Relaxed structures from a DFT study of AlEt3 adsorbed on Mo(110), with half a layer of O in threefold hollows (2×1)

They can include metastable forms and reference structures, such as a clean host or a free molecule. Learned potentials proposed many of the starting structures, and made any amorphous part.

A slab (AlC6H15Mo64O8), relaxed in rev-vdW-DF2 with the first 32 atoms held:
94
Lattice="10.9054 0 0 -3.6351 10.2817 0 0 0 29.0377" pbc="T T F"
Mo 0.909 1.286 5.007
Mo 3.635 1.286 5.007
Mo 6.361 1.286 5.007
Mo 9.088 1.286 5.007
Mo 0 3.856 5.007
Mo 2.727 3.856 5.007
Mo 5.453 3.856 5.007
Mo 8.179 3.856 5.007
Mo -0.909 6.426 5.007
Mo 1.817 6.426 5.007
Mo 4.544 6.426 5.007
Mo 7.27 6.426 5.007
Mo -1.817 8.997 5.007
Mo 0.909 8.997 5.007
Mo 3.635 8.997 5.007
Mo 6.361 8.997 5.007
Mo 0 0 7.232
Mo 2.727 0 7.232
Mo 5.453 0 7.232
Mo 8.179 0 7.232
Mo -0.909 2.57 7.232
Mo 1.817 2.57 7.232
Mo 4.544 2.57 7.232
Mo 7.27 2.57 7.232
Mo -1.817 5.141 7.232
Mo 0.909 5.141 7.232
Mo 3.635 5.141 7.232
Mo 6.361 5.141 7.232
Mo -2.727 7.711 7.232
Mo 0 7.711 7.232
Mo 2.727 7.711 7.232
Mo 5.453 7.711 7.232
Mo 3.612 1.3 9.428
Mo 9.072 1.301 9.441
Mo 2.707 3.876 9.426
Mo 1.805 6.444 9.436
Mo 0.891 9.015 9.431
Mo 6.338 9.012 9.438
Mo 0.9 1.293 9.491
Mo 6.361 1.291 9.487
Mo -0.012 3.876 9.498
Mo 5.436 3.855 9.486
Mo 8.162 3.887 9.456
Mo -0.904 6.436 9.502
Mo 4.546 6.425 9.498
Mo 7.261 6.425 9.476
Mo -1.831 9.001 9.49
Mo 3.629 9.01 9.502
Mo 5.323 0.085 11.62
Mo 10.786 0.075 11.644
Mo 7.264 2.543 11.644
Mo 4.41 2.678 11.605
Mo 3.542 5.233 11.639
Mo 2.617 7.802 11.641
Mo 8.06 7.816 11.642
Mo 1.823 2.545 11.686
Mo 9.873 2.678 11.651
Mo 0.922 5.126 11.692
Mo 0.019 7.68 11.685
Mo 5.444 7.685 11.701
Mo -0.89 10.263 11.683
Mo 4.56 10.271 11.728
Mo 6.402 5.122 11.8
Mo 8.97 5.179 11.777
O 1.309 0.906 12.822
O 0.434 3.49 12.835
O 4.045 8.637 12.841
O -1.373 8.651 12.811
O -0.423 6.087 12.869
O 4.942 6.068 12.866
O 6.761 0.909 12.964
O 5.871 3.319 13.005
C 7.835 5.453 13.75
H 6.888 4.955 14.029
H 8.597 4.71 14.076
H 7.302 7.55 14.165
H 3.519 1.666 14.376
Al 6.116 2.009 14.361
H 9.355 2.554 14.377
H 0.853 9.567 14.5
C 7.944 6.737 14.568
H -1.933 7.114 14.61
H 9.08 0.897 14.936
C 4.361 1.416 15.048
C 9.006 1.955 15.239
C 0.686 10.198 15.392
H 7.587 6.57 15.598
C 7.577 2.33 15.653
H -0.284 9.888 15.815
H 4.173 2.009 15.965
H 9.745 2.118 16.041
H 7.546 3.38 15.998
H 1.467 9.924 16.121
H 7.294 1.737 16.544

A slab (AlC6H15Mo64O8), relaxed in vdW-DF2 with the first 32 atoms held:
94
Lattice="11.1831 0 0 -3.7277 10.5435 0 0 0 29.7772" pbc="T T F"
Mo 0.932 1.318 5.134
Mo 3.727 1.318 5.134
Mo 6.523 1.318 5.134
Mo 9.319 1.318 5.134
Mo 0 3.954 5.134
Mo 2.796 3.954 5.134
Mo 5.592 3.954 5.134
Mo 8.387 3.954 5.134
Mo -0.932 6.59 5.134
Mo 1.864 6.59 5.134
Mo 4.66 6.59 5.134
Mo 7.456 6.59 5.134
Mo -1.864 9.226 5.134
Mo 0.932 9.226 5.134
Mo 3.727 9.226 5.134
Mo 6.523 9.226 5.134
Mo 0 0 7.417
Mo 2.796 0 7.417
Mo 5.592 0 7.417
Mo 8.387 0 7.417
Mo -0.932 2.636 7.417
Mo 1.864 2.636 7.417
Mo 4.66 2.636 7.417
Mo 7.456 2.636 7.417
Mo -1.864 5.272 7.417
Mo 0.932 5.272 7.417
Mo 3.727 5.272 7.417
Mo 6.523 5.272 7.417
Mo -2.796 7.907 7.417
Mo 0 7.907 7.417
Mo 2.796 7.907 7.417
Mo 5.592 7.907 7.417
Mo 0.928 1.324 9.734
Mo 3.707 1.335 9.671
Mo 6.53 1.322 9.733
Mo 9.306 1.333 9.683
Mo -0.01 3.979 9.739
Mo 2.775 3.977 9.664
Mo 5.575 3.953 9.733
Mo 8.368 3.99 9.701
Mo -0.918 6.6 9.747
Mo 1.854 6.608 9.678
Mo 4.667 6.587 9.743
Mo 7.45 6.583 9.724
Mo -1.874 9.233 9.726
Mo 0.914 9.246 9.67
Mo 3.725 9.239 9.746
Mo 6.494 9.244 9.674
Mo 5.445 0.071 11.919
Mo 11.05 0.061 11.948
Mo 7.462 2.592 11.943
Mo 4.512 2.758 11.899
Mo 10.107 2.758 11.934
Mo 3.63 5.356 11.94
Mo 2.671 8.002 11.938
Mo 8.25 8.032 11.913
Mo 1.89 2.595 11.986
Mo 0.969 5.244 11.994
Mo 0.039 7.856 11.989
Mo 5.604 7.865 12.004
Mo -0.887 10.508 11.987
Mo 4.697 10.523 12.038
Mo 6.601 5.236 12.125
Mo 9.183 5.288 12.111
O 1.335 0.914 13.114
O 0.448 3.561 13.126
O -1.415 8.848 13.103
O 4.152 8.845 13.138
O -0.431 6.229 13.172
O 5.077 6.206 13.167
O 6.912 0.922 13.282
O 6.022 3.35 13.343
C 8.07 5.516 14.204
H 8.832 4.778 14.495
H 7.124 5.04 14.472
Al 6.29 2.029 14.717
H 3.686 1.645 14.809
H 7.486 7.565 14.754
H 9.606 2.56 14.871
C 8.216 6.799 15.041
H -1.971 7.232 14.967
H 0.906 9.818 15.05
H 9.275 0.904 15.372
C 4.542 1.444 15.465
C 9.203 1.95 15.687
C 0.781 10.494 15.903
C 7.744 2.34 16.037
H 8.021 6.571 16.096
H 4.37 2.074 16.35
H 7.716 3.385 16.373
H -0.166 10.229 16.382
H 9.882 2.081 16.535
H 1.584 10.265 16.611
H 7.432 1.759 16.918
